Relaxed point defects in Ti2WPd (P4/mmm)

Each is one defect in a periodic cell, named by the atoms that it adds and removes. Nearby atoms may have rearranged, and its site needn't be the most stable one. Unless it was free, the lattice is the bulk crystal's, which may come from another functional.

One interstitial Ni atom (NiPd16Ti32W16), relaxed in r2SCAN with the lattice free:
65
Lattice="-6.3628 -6.3932 -6.2752 -6.3628 -6.3932 6.2753 -6.3627 6.3932 6.2752" pbc="T T T"
Ni -6.36 -4.797 -3.934
Pd -8.476 -4.797 -3.036
Ti -6.36 -6.347 -1.561
Ti -6.36 -3.247 -1.561
Ti -9.564 -9.609 -1.486
Ti -9.594 -6.438 -1.481
Ti -9.594 -3.156 -1.481
W -11.109 -7.956 -0.014
W -11.134 -4.797 0.007
W -7.956 -4.797 -0.006
W -11.109 -1.638 -0.014
W -7.942 -1.609 -0.019
W -4.778 -1.609 -0.019
W -11.168 -11.19 0.095
Ti -12.723 -9.226 1.493
Ti -9.516 -6.375 1.509
Ti -6.36 -6.388 1.485
Ti -12.723 -6.322 1.507
Ti -12.723 -3.273 1.507
Ti -9.516 -3.219 1.509
Ti -6.36 -3.206 1.485
Ti -3.205 -3.219 1.509
Ti -12.723 -0.369 1.493
Ti -9.496 -0.038 1.501
Ti -6.36 -0.023 1.476
Ti -3.225 -0.038 1.501
Pd -7.923 -7.955 3.137
Pd -14.351 -4.797 3.15
Pd -11.095 -4.797 3.15
Pd -7.923 -1.639 3.137
Pd -4.798 -1.639 3.137
Pd -7.833 1.596 3.134
Pd -4.888 1.596 3.134
Pd -14.382 -7.912 3.155
Pd -11.064 -7.912 3.155
Pd -7.923 -4.797 3.17
Pd -4.797 -4.797 3.17
Pd -14.382 -1.682 3.155
Pd -11.064 -1.682 3.155
Pd -10.608 1.596 3.239
Ti -15.926 -6.379 4.789
Ti -12.723 -6.39 4.752
Ti -9.52 -6.379 4.789
Ti -6.36 -6.389 4.81
Ti -12.723 -3.205 4.752
Ti -9.52 -3.215 4.789
Ti -6.36 -3.205 4.81
Ti -9.49 -0.045 4.794
Ti -6.36 0.003 4.755
Ti -9.49 3.237 4.794
Ti -6.36 3.19 4.755
W -14.325 -4.797 6.261
W -11.121 -4.797 6.261
W -14.305 -1.592 6.256
W -11.141 -1.592 6.256
W -7.974 -1.563 6.261
W -11.128 1.596 6.269
W -7.949 1.596 6.282
W -7.974 4.755 6.261
W -7.915 -4.797 6.37
Ti -15.859 -3.163 7.776
Ti -12.723 -3.178 7.751
Ti -9.587 -3.163 7.776
Ti -9.567 0.018 7.784
Pd -11.161 -1.562 9.412
